Relaxed structures: C2/m SrBi2O4(100) on P42/mnm TiO2(110)

3 cells of SrBi2O4(100) on 4 of TiO2(110), with [001] along [001]; the film is strained by −0.3% and −2.0% in the plane and +1.0% along its normal. The learned potential PET-MAD placed the film on the substrate, for up to three pairs of terminations. DFT then relaxed up to 6 Å on each side of the interface, with the rest of the substrate held and the rest of the film rigid, and the same atoms of each slab alone.

The strained slab of C2/m SrBi2O4(100) alone (24 Bi, 48 O and 12 Sr atoms), relaxed in r2SCAN+rVV10:
84
Lattice="5.9148 0 0 0 12.9754 0 0 0 30.24" pbc="T T F"
Bi 1.685 2.158 6.914
Bi 1.684 6.483 6.914
Bi 1.685 10.809 6.914
O 5.51 2.158 7.309
O 1.076 4.32 7.255
O 5.508 6.483 7.309
O 1.075 8.646 7.255
O 5.509 10.808 7.309
O 1.076 12.971 7.256
Bi 4.827 4.32 7.427
Bi 4.827 8.645 7.427
Bi 4.827 12.97 7.428
O 2.459 2.159 8.791
O 2.458 6.484 8.791
O 2.458 10.809 8.791
O 4.933 4.32 9.432
O 4.933 8.645 9.432
O 4.933 12.97 9.432
Sr 1.433 4.323 9.992
Sr 1.433 8.648 9.992
Sr 1.433 12.973 9.992
Sr 4.22 2.157 10.585
Sr 4.22 6.482 10.585
Sr 4.22 10.807 10.585
O 0.714 2.164 11.18
O 0.714 6.489 11.18
O 0.714 10.814 11.18
O 3.225 4.314 11.74
O 3.225 8.639 11.74
O 3.225 12.964 11.74
Bi 0.795 2.175 13.194
Bi 0.795 6.5 13.194
Bi 0.795 10.825 13.194
O 0.117 0.006 13.371
O 4.551 2.159 13.368
O 0.117 4.331 13.371
O 4.551 6.484 13.368
O 0.117 8.656 13.371
O 4.551 10.809 13.368
Bi 3.911 4.315 13.664
Bi 3.911 8.64 13.664
Bi 3.911 12.965 13.664
Bi 1.086 0.002 16.577
Bi 1.086 4.327 16.577
Bi 1.086 8.652 16.577
O 0.444 2.162 16.872
O 4.878 4.313 16.868
O 0.444 6.487 16.872
O 4.878 8.639 16.868
O 0.444 10.812 16.872
O 4.878 12.964 16.868
Bi 4.2 2.139 17.043
Bi 4.2 6.464 17.043
Bi 4.2 10.789 17.043
O 1.769 0.002 18.499
O 1.769 4.327 18.499
O 1.769 8.652 18.499
O 4.293 2.145 19.059
O 4.293 6.47 19.059
O 4.293 10.795 19.059
Sr 0.782 2.155 19.663
Sr 0.782 6.481 19.663
Sr 0.782 10.806 19.663
Sr 3.568 4.314 20.238
Sr 3.568 8.639 20.238
Sr 3.568 12.964 20.238
O 0.062 4.316 20.829
O 0.062 8.641 20.829
O 0.062 12.966 20.829
O 2.557 2.152 21.415
O 2.557 6.478 21.415
O 2.557 10.803 21.415
Bi 0.15 4.312 22.841
Bi 0.15 8.638 22.841
Bi 0.15 12.963 22.841
O 5.385 2.151 22.957
O 3.907 4.314 22.996
O 5.385 6.476 22.957
O 3.907 8.639 22.996
O 5.385 10.801 22.957
O 3.907 12.964 22.996
Bi 3.281 2.151 23.312
Bi 3.281 6.477 23.312
Bi 3.281 10.802 23.312
